Relaxed structures from a DFT study of P on N's site next to interstitial H in GaN (P63mc)

They can include metastable forms, forms that only their symmetry keeps from distorting, and reference structures, such as a clean host or a free molecule. Many lattices were held, and may come from another functional. Learned potentials proposed many of the starting structures, and made any amorphous part.

A supercell with the defect (78 Ga, 1 H, 77 N and 1 P atoms, net moment 1 μB), relaxed in HSE06:
157
Lattice="11.1438 -2.7574 5.1846 -1.592 -8.2721 10.3692 6.3679 -5.5148 -10.3692" pbc="T T T"
N 8.008 -6.504 -8.417
Ga 6.369 -7.34 -7.781
N 9.557 -7.362 -5.821
N 12.733 -7.358 -5.828
N 6.367 -7.343 -5.826
N 4.745 -4.613 -5.767
Ga 6.375 -9.184 -5.204
Ga 4.772 -6.454 -5.158
Ga 7.966 -6.461 -5.151
Ga 11.145 -6.44 -5.182
N 6.387 -9.181 -3.26
N 9.55 -9.193 -3.231
N 12.724 -9.197 -3.23
N 15.882 -9.241 -3.24
N 4.776 -6.445 -3.215
N 7.953 -6.445 -3.208
N 11.115 -6.436 -3.229
N 3.181 -3.676 -3.215
N 6.366 -3.677 -3.247
Ga 4.781 -10.072 -2.666
Ga 7.96 -10.11 -2.595
Ga 11.134 -10.114 -2.587
Ga 14.299 -10.147 -2.594
Ga 6.365 -7.361 -2.573
Ga 9.54 -7.361 -2.58
Ga 12.685 -7.359 -2.588
Ga 4.78 -4.598 -2.598
Ga 7.955 -4.596 -2.603
Ga 15.727 -7.459 -2.511
N 6.399 -12.911 -0.74
N 4.759 -10.06 -0.738
N 7.966 -10.11 -0.645
N 11.142 -10.11 -0.634
N 14.323 -10.109 -0.642
N 6.368 -7.367 -0.626
N 9.55 -7.356 -0.63
N 12.727 -7.352 -0.635
N 3.179 -7.343 -0.639
N 4.782 -4.599 -0.645
N 7.957 -4.599 -0.65
N 11.147 -4.603 -0.648
N 3.189 -1.845 -0.634
Ga 4.757 -11.958 -0.348
Ga 7.928 -11.945 0.016
Ga 11.139 -11.949 0.003
Ga 14.316 -11.948 -0.019
Ga 3.19 -9.184 -0.008
Ga 6.359 -9.222 0.017
Ga 9.55 -9.195 0.007
Ga 12.733 -9.19 0.004
Ga 4.78 -6.435 -0.002
Ga 7.955 -6.438 -0.001
Ga 11.136 -6.436 0.006
Ga 14.309 -6.428 0.027
Ga 3.191 -3.682 -0.007
Ga 6.371 -3.678 -0.006
Ga 9.552 -3.688 -0.025
Ga 1.598 -0.92 -0.008
H 6.111 -11.187 1.045
P 4.838 -11.915 1.891
N 14.324 -11.933 1.924
N 1.571 -6.406 1.949
N 3.2 -3.701 1.946
N 6.379 -3.676 1.948
N 9.56 -3.688 1.92
N 9.568 -14.717 1.957
N 8.067 -11.971 1.984
N 11.186 -11.943 1.956
N 9.552 -9.192 1.961
N 12.736 -9.186 1.956
N 3.149 -9.111 1.95
N 6.406 -9.095 1.983
N 4.78 -6.42 1.956
N 7.984 -6.406 1.951
N 11.147 -6.435 1.957
Ga 9.63 -12.881 2.606
Ga 12.762 -12.868 2.586
Ga 7.958 -10.115 2.602
Ga 11.147 -10.108 2.593
Ga 14.323 -10.107 2.596
Ga 9.554 -7.353 2.592
Ga 12.734 -7.351 2.6
Ga 3.161 -7.291 2.589
Ga 6.397 -7.286 2.605
Ga 1.585 -4.576 2.581
Ga 4.79 -4.594 2.593
Ga 7.974 -4.582 2.587
Ga 11.146 -4.593 2.584
Ga 3.222 -1.887 2.594
Ga 6.379 -1.843 2.588
Ga 6.597 -13.004 2.7
Ga 4.771 -9.846 2.698
N 14.269 -15.657 4.445
N 12.749 -12.871 4.546
N 1.601 -10.115 4.544
N 11.146 -10.112 4.549
N 9.554 -7.351 4.548
N 3.184 -7.341 4.543
N 12.734 -7.346 4.548
N 1.597 -4.584 4.532
N 4.779 -4.594 4.546
N 7.958 -4.598 4.541
N 11.142 -4.59 4.543
N 6.412 -12.894 4.619
N 9.575 -12.873 4.562
N 4.774 -10.06 4.618
N 7.96 -10.112 4.56
N 6.371 -7.337 4.56
Ga 12.734 -14.714 5.173
Ga 4.781 -11.947 5.158
Ga 7.991 -11.943 5.215
Ga 11.163 -11.95 5.193
Ga 3.166 -9.168 5.217
Ga 6.387 -9.171 5.214
Ga 9.556 -9.189 5.184
Ga 12.734 -9.184 5.182
Ga 1.596 -6.42 5.169
Ga 4.774 -6.429 5.191
Ga 7.965 -6.429 5.187
Ga 11.142 -6.428 5.183
Ga 3.189 -3.681 5.188
Ga 6.368 -3.677 5.182
Ga 9.547 -3.673 5.172
N 12.668 -14.709 7.131
N 11.148 -11.948 7.143
N 9.55 -9.191 7.138
N 7.95 -6.454 7.137
N 1.605 -6.425 7.112
N 4.771 -6.436 7.142
N 11.136 -6.421 7.136
N 7.968 -11.944 7.159
N 3.173 -9.181 7.158
N 6.37 -9.195 7.157
Ga 0.032 -7.376 7.703
Ga 9.557 -12.872 7.775
Ga 12.745 -12.864 7.776
Ga 1.59 -10.112 7.787
Ga 4.769 -10.114 7.768
Ga 7.964 -10.108 7.784
Ga 11.142 -10.108 7.772
Ga 6.358 -7.358 7.777
Ga 9.553 -7.352 7.771
Ga 3.178 -7.346 7.792
N 4.77 -10.114 9.722
N 7.959 -10.11 9.732
N 11.149 -10.111 9.726
N 3.176 -7.346 9.743
N 6.361 -7.35 9.721
N 9.552 -7.348 9.724
Ga 11.143 -11.957 10.346
Ga 6.357 -9.188 10.347
Ga 3.183 -9.187 10.368
Ga 9.554 -9.188 10.353
N 11.148 -11.97 12.292
N 6.358 -9.181 12.293
N 9.556 -9.189 12.311
Ga 7.934 -10.127 12.878
